Relaxed structures: Fm-3m RbH(110) on P213 ZrOS(110)

2 cells of RbH(110) on 1 of ZrOS(110), with [001] along [001]; the film is strained by −4.2% and −4.2% in the plane and +2.6% along its normal. The learned potential PET-MAD placed the film on the substrate, for up to three pairs of terminations. DFT then relaxed up to 6 Å on each side of the interface, with the rest of the substrate held and the rest of the film rigid, and the same atoms of each slab alone.

The interface (18 H, 20 O, 18 Rb, 20 S and 20 Zr atoms), relaxed in r2SCAN+rVV10:
96
Lattice="5.708 0 0 0 8.0724 0 0 0 51.2" pbc="T T F"
S 5.125 6.307 6.653
S 0.274 2.587 7.147
O 2.346 5.165 7.425
Zr 4.727 0.52 7.672
O 3.213 1.991 7.965
Zr 3.85 4.045 7.984
Zr 1.07 5.971 8.696
O 0.639 8.054 8.694
Zr 1.822 1.511 9.399
O 5.167 4.804 9.362
S 3.314 7.425 9.451
S 2.386 4.021 10.094
S 5.21 2.026 10.701
O 2.308 1.268 11.415
Zr 4.704 4.633 11.408
S 0.479 6.715 11.411
Zr 3.876 0 11.984
O 3.394 6.054 12.175
O 0.54 4.036 12.666
Zr 1.022 2.018 12.857
O 5.168 0.764 13.43
S 3.327 3.367 13.43
Zr 1.832 5.482 13.43
S 2.381 0 14.099
S 5.235 6.054 14.779
Zr 4.686 0.572 15.448
S 0.473 2.687 15.448
O 2.314 5.291 15.448
Zr 3.876 4.036 16.02
O 3.394 2.018 16.212
O 0.54 0 16.702
Zr 1.022 6.054 16.894
Zr 1.832 1.446 17.466
O 5.168 4.8 17.466
S 3.327 7.404 17.466
S 2.381 4.036 18.135
S 5.235 2.018 18.815
O 2.314 1.254 19.484
Zr 4.686 4.609 19.484
S 0.473 6.723 19.484
Zr 3.876 0 20.056
O 3.394 6.054 20.248
O 0.54 4.036 20.738
Zr 1.026 2.028 20.908
O 5.172 0.752 21.477
S 3.334 3.367 21.509
Zr 1.839 5.473 21.532
S 2.367 0.016 22.21
S 5.234 6.061 22.83
Zr 4.716 0.502 23.482
S 0.516 2.657 23.46
O 2.293 5.276 23.554
Zr 3.899 4.09 24.135
O 3.601 2.015 24.358
O 0.395 0.013 24.941
Zr 0.978 5.996 25.042
Zr 1.878 1.408 25.264
O 5.153 4.759 25.486
S 3.253 7.422 25.569
S 2.234 3.821 26.236
H 0.918 6.371 27.001
H 1.647 1.29 27.217
Rb 4.678 1.74 27.381
Rb 4.281 5.594 27.87
Rb 1.665 7.642 29.336
Rb 1.667 3.458 29.458
H 4.521 7.791 29.647
H 4.543 3.503 29.718
H 1.701 5.578 31.524
H 1.657 1.542 31.654
Rb 4.512 1.563 31.743
Rb 4.552 5.638 31.7
Rb 1.678 3.587 33.823
H 4.532 3.587 33.823
Rb 1.678 7.623 33.823
H 4.532 7.623 33.823
H 1.678 1.569 35.986
Rb 4.532 1.569 35.986
H 1.678 5.605 35.986
Rb 4.532 5.605 35.986
Rb 1.678 3.587 38.148
H 4.532 3.587 38.148
Rb 1.678 7.623 38.148
H 4.532 7.623 38.148
H 1.667 1.57 40.245
H 1.667 5.607 40.245
Rb 4.52 1.569 40.314
Rb 4.52 5.605 40.314
Rb 1.683 3.595 42.441
Rb 1.683 7.631 42.441
H 4.53 3.585 42.562
H 4.53 7.621 42.562
H 1.676 1.584 44.437
H 1.676 5.62 44.437
Rb 4.532 1.566 44.609
Rb 4.532 5.602 44.609

The strained slab of Fm-3m RbH(110) alone (18 H and 18 Rb atoms), relaxed in r2SCAN+rVV10:
36
Lattice="5.708 0 0 0 8.0724 0 0 0 30.24" pbc="T T F"
Rb 4.5 1.561 6.506
Rb 4.531 5.604 6.51
H 1.647 1.586 6.679
H 1.673 5.624 6.684
H 4.512 3.583 8.551
H 4.517 7.622 8.562
Rb 1.66 3.594 8.679
Rb 1.667 7.634 8.689
Rb 4.518 1.57 10.796
Rb 4.525 5.596 10.792
H 1.663 1.584 10.869
H 1.676 5.611 10.865
Rb 1.67 3.588 12.948
H 4.524 3.588 12.948
Rb 1.67 7.624 12.948
H 4.524 7.624 12.948
H 1.67 1.57 15.11
Rb 4.524 1.57 15.11
H 1.67 5.606 15.11
Rb 4.524 5.606 15.11
Rb 1.67 3.588 17.273
H 4.524 3.588 17.273
Rb 1.67 7.624 17.273
H 4.524 7.624 17.273
H 1.659 1.572 19.369
Rb 4.512 1.57 19.438
H 1.659 5.608 19.369
Rb 4.512 5.606 19.438
Rb 1.675 3.596 21.565
Rb 1.675 7.633 21.565
H 4.522 3.586 21.687
H 4.522 7.622 21.687
H 1.668 1.585 23.562
H 1.668 5.622 23.562
Rb 4.524 1.567 23.734
Rb 4.524 5.604 23.734
